Relaxed structures from a DFT study of CH2CH(CH)O adsorbed on Rh(211)

They can include metastable forms and reference structures, such as a clean host or a free molecule. Learned potentials proposed many of the starting structures, and made any amorphous part.

A slab (C3H4ORh72), relaxed in rev-vdW-DF2 with the first 36 atoms held:
80
Lattice="10.4379 0 0 -2.0876 10.227 0 0 0 25" pbc="T T F"
Rh 9.394 0.852 6
Rh 7.307 2.557 6
Rh 5.219 4.261 6
Rh 3.131 5.966 6
Rh 1.044 7.67 6
Rh -1.044 9.375 6
Rh 3.479 0 6.778
Rh 1.392 1.704 6.778
Rh -0.696 3.409 6.778
Rh 7.654 5.114 6.778
Rh 5.567 6.818 6.778
Rh 3.479 8.523 6.778
Rh 5.915 0.852 7.556
Rh 3.827 2.557 7.556
Rh 1.74 4.261 7.556
Rh -0.348 5.966 7.556
Rh 8.002 7.67 7.556
Rh 5.915 9.375 7.556
Rh 0 0 8.334
Rh 8.35 1.704 8.334
Rh 6.263 3.409 8.334
Rh 4.175 5.114 8.334
Rh 2.088 6.818 8.334
Rh 0 8.523 8.334
Rh 2.436 0.852 9.112
Rh 0.348 2.557 9.112
Rh 8.698 4.261 9.112
Rh 6.611 5.966 9.112
Rh 4.523 7.67 9.112
Rh 2.436 9.375 9.112
Rh 6.959 0 9.89
Rh 4.871 1.704 9.89
Rh 2.783 3.409 9.89
Rh 0.696 5.114 9.89
Rh -1.392 6.818 9.89
Rh 6.959 8.523 9.89
Rh 9.38 0.843 10.646
Rh 7.3 2.55 10.649
Rh 5.211 4.249 10.647
Rh 3.12 5.954 10.65
Rh 1.028 7.655 10.672
Rh -1.049 9.353 10.672
Rh 1.378 1.68 11.395
Rh 9.723 3.385 11.406
Rh 7.636 5.092 11.395
Rh 5.542 6.797 11.399
Rh 3.442 8.487 11.428
Rh 1.376 10.193 11.418
Rh 5.913 0.851 12.172
Rh 3.835 2.559 12.166
Rh 1.74 4.257 12.168
Rh -0.354 5.955 12.166
Rh 7.992 7.673 12.171
Rh 5.904 9.375 12.169
Rh 8.349 1.701 13.027
Rh 6.258 3.414 13.025
Rh 4.166 5.117 13.013
Rh 8.344 10.224 13.012
Rh 0.025 8.563 13.086
Rh 2.104 6.832 13.163
Rh 2.426 0.892 13.696
Rh 0.335 2.525 13.703
Rh 8.676 4.249 13.704
Rh 6.612 5.963 13.698
Rh 4.549 7.663 13.705
Rh 2.461 9.414 13.803
Rh 4.857 1.716 14.416
Rh 2.755 3.37 14.406
Rh 0.656 5.058 14.404
Rh 8.967 6.723 14.437
Rh 6.918 8.495 14.41
Rh 4.875 10.212 14.417
O -0.185 8.162 15.139
C 1.724 6.604 15.162
H 2.594 6.274 15.76
C 1.036 7.783 15.8
C 1.975 8.99 15.797
H 2.904 8.757 16.343
H 1.483 9.858 16.265
H 0.745 7.53 16.845

A slab (C3H4ORh72), relaxed in rev-vdW-DF2 with the first 36 atoms held:
80
Lattice="10.4379 0 0 -2.0876 10.227 0 0 0 25" pbc="T T F"
Rh 9.394 0.852 6
Rh 7.307 2.557 6
Rh 5.219 4.261 6
Rh 3.131 5.966 6
Rh 1.044 7.67 6
Rh -1.044 9.375 6
Rh 3.479 0 6.778
Rh 1.392 1.704 6.778
Rh -0.696 3.409 6.778
Rh 7.654 5.114 6.778
Rh 5.567 6.818 6.778
Rh 3.479 8.523 6.778
Rh 5.915 0.852 7.556
Rh 3.827 2.557 7.556
Rh 1.74 4.261 7.556
Rh -0.348 5.966 7.556
Rh 8.002 7.67 7.556
Rh 5.915 9.375 7.556
Rh 0 0 8.334
Rh 8.35 1.704 8.334
Rh 6.263 3.409 8.334
Rh 4.175 5.114 8.334
Rh 2.088 6.818 8.334
Rh 0 8.523 8.334
Rh 2.436 0.852 9.112
Rh 0.348 2.557 9.112
Rh 8.698 4.261 9.112
Rh 6.611 5.966 9.112
Rh 4.523 7.67 9.112
Rh 2.436 9.375 9.112
Rh 6.959 0 9.89
Rh 4.871 1.704 9.89
Rh 2.783 3.409 9.89
Rh 0.696 5.114 9.89
Rh -1.392 6.818 9.89
Rh 6.959 8.523 9.89
Rh 5.207 4.253 10.647
Rh 3.131 5.964 10.642
Rh 1.034 7.652 10.649
Rh -1.049 9.361 10.648
Rh 9.383 0.835 10.677
Rh 7.3 2.533 10.676
Rh 1.367 1.685 11.392
Rh 9.722 3.376 11.412
Rh 7.635 5.088 11.398
Rh 5.556 6.797 11.402
Rh 3.46 8.498 11.395
Rh 1.368 10.206 11.402
Rh 5.905 0.846 12.172
Rh 3.819 2.556 12.171
Rh 1.747 4.267 12.161
Rh -0.35 5.964 12.174
Rh 8.008 7.688 12.187
Rh 5.913 9.364 12.172
Rh 6.254 3.413 13.019
Rh 4.17 5.107 13.029
Rh 2.083 6.816 13.031
Rh -0.006 8.512 13.015
Rh 8.352 1.741 13.1
Rh 8.343 10.201 13.148
Rh 2.463 0.833 13.698
Rh 8.689 4.288 13.708
Rh 6.597 5.939 13.708
Rh 4.497 7.643 13.696
Rh 2.429 9.368 13.695
Rh 0.361 2.566 13.77
Rh 4.827 1.679 14.406
Rh 2.776 3.394 14.413
Rh 0.669 5.077 14.411
Rh 9.017 6.78 14.415
Rh 4.78 10.131 14.426
Rh 6.869 8.433 14.458
C 0.154 0.95 14.956
O 8.183 1.293 15.18
H 1.053 0.665 15.557
C 9.366 0.792 15.827
C 7.125 9.541 16.186
H 9.484 1.411 16.745
H 8.045 9.152 16.656
H 6.265 9.371 16.856
